Relaxed structures from a DFT study of a free-standing 0.48 nm diameter [100] nanowire of PtAl (P213); 6 atoms per repeat

They can include metastable forms, forms that only their symmetry keeps from distorting, and reference structures, such as a clean host or a free molecule. Many lattices were held, and may come from another functional.

A wire (3 Al and 3 Pt atoms), relaxed in PBEsol:
6
Lattice="4.8774 0 0 0 15.2 0 0 -7.6 13.1636" pbc="T F F"
Pt 3.506 4.883 5.842
Al 1.065 4.981 5.796
Al 4.316 2.522 5.952
Pt 1.878 2.621 6.014
Pt 0.252 3.882 7.888
Al 2.692 3.911 7.999

A wire (3 Al and 3 Pt atoms), relaxed in r2SCAN:
6
Lattice="4.8774 0 0 0 15.2 0 0 -7.6 13.1636" pbc="T F F"
Al 1.067 4.946 5.81
Pt 3.506 4.909 5.833
Pt 1.878 2.597 5.996
Al 4.316 2.557 5.975
Pt 0.251 3.892 7.917
Al 2.69 3.899 7.961
